Relaxed structures: R-3m YOF(0001) on R-3m Al4C3(0001)

3 cells of YOF(0001) on 4 of Al4C3(0001), with [1-100] along [1-210]; the film is strained by +1.6% and +1.6% in the plane and −1.4% along its normal. The learned potential PET-MAD placed the film on the substrate, for up to three pairs of terminations. DFT then relaxed up to 6 Å on each side of the interface, with the rest of the substrate held and the rest of the film rigid, and the same atoms of each slab alone.

The interface (48 Al, 36 C, 18 F, 18 O and 18 Y atoms), relaxed in r2SCAN+rVV10:
138
Lattice="6.6608 0 0 -3.3304 5.7685 0 0 0 56" pbc="T T F"
Al -0.002 1.918 6.749
Al 3.329 1.918 6.749
Al -1.667 4.802 6.749
Al 1.663 4.802 6.749
C 1.663 2.879 6.986
C 4.994 2.879 6.986
C -0.002 5.763 6.986
C 3.329 5.763 6.986
Al -1.663 2.881 8.928
Al 1.667 2.881 8.928
Al -3.329 5.765 8.928
Al 0.002 5.765 8.928
C 0 1.919 9.934
C 3.33 1.919 9.934
C -1.665 4.804 9.934
C 1.665 4.804 9.934
Al 1.667 0.957 10.916
Al 4.997 0.957 10.916
Al 0.001 3.841 10.916
Al 3.332 3.841 10.916
C 1.665 0.961 12.825
C 4.996 0.961 12.825
C 0 3.846 12.825
C 3.33 3.846 12.825
Al 0 1.923 13.162
Al 3.33 1.923 13.162
Al -1.665 4.807 13.162
Al 1.665 4.807 13.162
Al 1.665 0.961 14.981
Al 4.996 0.961 14.981
Al 0 3.846 14.981
Al 3.33 3.846 14.981
C 0 1.923 15.318
C 3.33 1.923 15.318
C -1.665 4.807 15.318
C 1.665 4.807 15.318
Al 0 1.923 17.23
Al 3.33 1.923 17.23
Al -1.665 4.807 17.23
Al 1.665 4.807 17.23
C 1.665 0.961 18.221
C 4.996 0.961 18.221
C 0 3.846 18.221
C 3.33 3.846 18.221
Al 0 0 19.212
Al 3.33 0 19.212
Al -1.665 2.884 19.212
Al 1.665 2.884 19.212
C 0 0 21.124
C 3.33 0 21.124
C -1.665 2.884 21.124
C 1.665 2.884 21.124
Al 1.665 0.961 21.462
Al 4.996 0.961 21.462
Al 0 3.846 21.462
Al 3.33 3.846 21.462
Al 0 0 23.28
Al 3.33 0 23.28
Al -1.665 2.884 23.28
Al 1.665 2.884 23.28
C 1.665 0.961 23.617
C 4.996 0.961 23.617
C 0 3.846 23.617
C 3.33 3.846 23.617
Al 1.673 0.978 25.539
Al 4.996 0.954 25.532
Al -0.004 3.849 25.523
Al 3.333 3.846 25.526
C 3.339 0.005 26.526
C 6.652 0.001 26.525
C -1.664 2.898 26.511
C 1.673 2.878 26.521
Al -0.023 1.955 27.524
Al -1.663 4.817 27.504
Al 1.653 4.763 27.504
Al 3.378 1.952 27.556
C -0.024 1.94 29.45
C 1.655 4.75 29.442
C -1.669 4.875 29.423
C 3.392 1.942 29.507
Al 3.353 0.014 29.626
Al 6.625 0.015 29.562
Al 1.678 2.818 29.707
Al -1.633 2.973 29.864
F -1.577 3.336 31.756
F 1.614 2.01 32.103
F 4.929 0.045 32.236
Y 3.808 1.881 33.024
Y 0.452 0.088 33.078
Y 0.54 3.842 33.053
O -0.694 5.687 33.542
O 2.815 3.862 33.567
O -0.588 1.96 33.671
O 0.495 0.021 35.311
O 3.803 1.883 35.264
O 0.55 3.873 35.274
Y -0.61 1.932 35.847
Y 2.744 3.845 35.812
Y -0.613 5.759 35.812
F -1.709 3.835 36.828
F 4.945 0.01 36.857
F 1.614 1.938 36.853
F 2.729 0.007 38.209
F -0.602 1.93 38.209
F 2.729 3.853 38.209
Y 4.95 0.008 39.231
Y 1.619 1.931 39.231
Y -1.711 3.854 39.231
O 0.508 0.007 39.766
O 3.838 1.93 39.766
O 0.508 3.853 39.766
O 4.95 0.007 41.483
O 1.619 1.93 41.483
O -1.711 3.853 41.483
Y 0.51 0.008 42.018
Y 3.84 1.931 42.018
Y 0.51 3.853 42.018
F 2.729 0.006 43.04
F -0.601 1.929 43.04
F 2.729 3.852 43.04
F 0.508 0.007 44.401
F 3.839 1.93 44.401
F 0.508 3.853 44.401
Y 2.728 0.008 45.436
Y -0.602 1.931 45.436
Y 2.728 3.854 45.436
O 4.949 0.006 45.98
O 1.618 1.929 45.98
O -1.712 3.852 45.98
O 2.73 0.005 47.661
O -0.6 1.928 47.661
O 2.73 3.851 47.661
Y 4.95 0.005 48.212
Y 1.619 1.928 48.212
Y -1.711 3.851 48.212
F 0.51 0.008 49.239
F 3.841 1.93 49.239
F 0.51 3.853 49.239

The strained slab of R-3m YOF(0001) alone (18 F, 18 O and 18 Y atoms), relaxed in r2SCAN+rVV10:
54
Lattice="6.6608 0 0 -3.3304 5.7685 0 0 0 30.72" pbc="T T F"
F 4.98 0.128 6.76
F 1.65 2.051 6.76
F -1.681 3.974 6.76
Y 0.54 0.128 7.789
Y 3.87 2.051 7.789
Y 0.54 3.974 7.789
O 2.76 0.128 8.334
O -0.571 2.051 8.334
O 2.76 3.974 8.334
O 0.54 0.128 10.016
O 3.87 2.051 10.016
O 0.54 3.974 10.016
Y 2.76 0.128 10.559
Y -0.571 2.051 10.559
Y 2.76 3.974 10.559
F 4.98 0.128 11.583
F 1.649 2.051 11.583
F -1.681 3.974 11.583
F 2.76 0.128 12.953
F -0.571 2.05 12.953
F 2.76 3.973 12.953
Y 4.981 0.128 13.976
Y 1.65 2.051 13.976
Y -1.68 3.974 13.976
O 0.539 0.127 14.511
O 3.869 2.05 14.511
O 0.539 3.973 14.511
O 4.981 0.127 16.228
O 1.65 2.05 16.228
O -1.68 3.973 16.228
Y 0.541 0.128 16.762
Y 3.871 2.051 16.762
Y 0.541 3.974 16.762
F 2.76 0.127 17.785
F -0.57 2.05 17.785
F 2.76 3.972 17.785
F 0.539 0.128 19.146
F 3.87 2.05 19.146
F 0.539 3.973 19.146
Y 2.759 0.129 20.181
Y -0.571 2.051 20.181
Y 2.759 3.974 20.181
O 4.98 0.127 20.725
O 1.649 2.05 20.725
O -1.681 3.972 20.725
O 2.761 0.126 22.405
O -0.569 2.049 22.405
O 2.761 3.972 22.405
Y 4.981 0.125 22.956
Y 1.65 2.048 22.956
Y -1.68 3.971 22.956
F 0.541 0.128 23.984
F 3.872 2.051 23.984
F 0.541 3.974 23.984
